Relaxed point defects in Ca2Au3As (Cmce)

Each is one defect in a periodic cell, named by the atoms that it adds and removes. Nearby atoms may have rearranged, and its site needn't be the most stable one. Unless it was free, the lattice is the bulk crystal's, which may come from another functional.

One Ca vacancy (As12Au36Ca23), relaxed in r2SCAN:
71
Lattice="9.1001 0 -7.3131 -13.6502 -7.9332 0 -13.6502 7.9332 0" pbc="T T T"
Au -6.924 6.578 -7.051
As -13.652 -2.672 -7.009
Au -9.091 -2.669 -7.015
Au -6.704 -1.352 -7.049
Au -15.852 -1.323 -7.023
Au -11.463 -1.327 -7.018
Au -2.37 -1.323 -6.983
Au 2.326 -1.33 -7.026
As -9.117 5.243 -7.04
Au -4.559 5.254 -7.033
As -4.534 -2.707 -6.926
Au -0.03 -2.741 -6.88
Ca -18.183 0.332 -5.559
Ca -9.088 0.286 -5.566
Ca 0.008 0.319 -5.566
Ca -11.359 -4.265 -5.46
Ca -6.863 -4.295 -5.472
Ca -11.337 3.638 -5.498
Ca -6.841 3.668 -5.51
Ca -2.275 3.681 -5.485
Ca -13.667 0.332 -5.41
Ca -4.558 0.319 -5.404
Ca 4.538 0.286 -5.404
Au -4.52 -2.741 -4.09
As -0.016 -2.707 -4.044
Au -2.18 -1.323 -3.987
Au -9.11 5.265 -3.955
As -4.548 5.261 -3.961
Au -6.738 6.606 -3.951
Au -13.641 -2.679 -3.936
As -9.084 -2.69 -3.93
Au -11.276 -1.355 -3.919
Au 2.153 -1.352 -3.921
Au -15.999 -1.323 -3.947
Au -6.876 -1.33 -3.944
Au -11.458 -6.609 -3.39
As -13.646 -5.246 -3.387
Au -20.391 1.327 -3.351
Au -11.27 1.315 -3.362
Au -6.91 1.334 -3.366
Au -2.201 1.341 -3.375
Au -16.009 1.354 -3.377
Au -13.609 2.695 -3.412
As -9.092 2.689 -3.362
Au -9.104 -5.245 -3.278
As -18.212 2.681 -3.333
Au -4.556 2.701 -3.337
Ca -15.91 4.252 -1.968
Ca -22.782 -0.286 -1.905
Ca -13.641 -0.278 -1.906
Ca -4.549 -0.326 -1.927
Ca -15.902 -3.68 -1.822
Ca -6.825 -3.637 -1.828
Ca -18.169 -0.286 -1.751
Ca -0.009 -0.278 -1.751
Ca -11.399 4.253 -1.834
Ca -6.825 4.285 -1.828
Ca -11.391 -3.682 -1.689
Ca -9.101 -0.326 -1.729
Au -18.197 2.688 -0.379
Au -11.291 -6.579 -0.28
As -9.088 -5.253 -0.324
Au -20.559 1.327 -0.306
Au -15.842 1.325 -0.266
Au -11.449 1.341 -0.282
Au -6.74 1.334 -0.29
Au -2.38 1.315 -0.295
As -13.654 2.688 -0.269
Au -9.094 2.701 -0.319
As -4.558 2.689 -0.295
Au -13.692 -5.239 -0.244
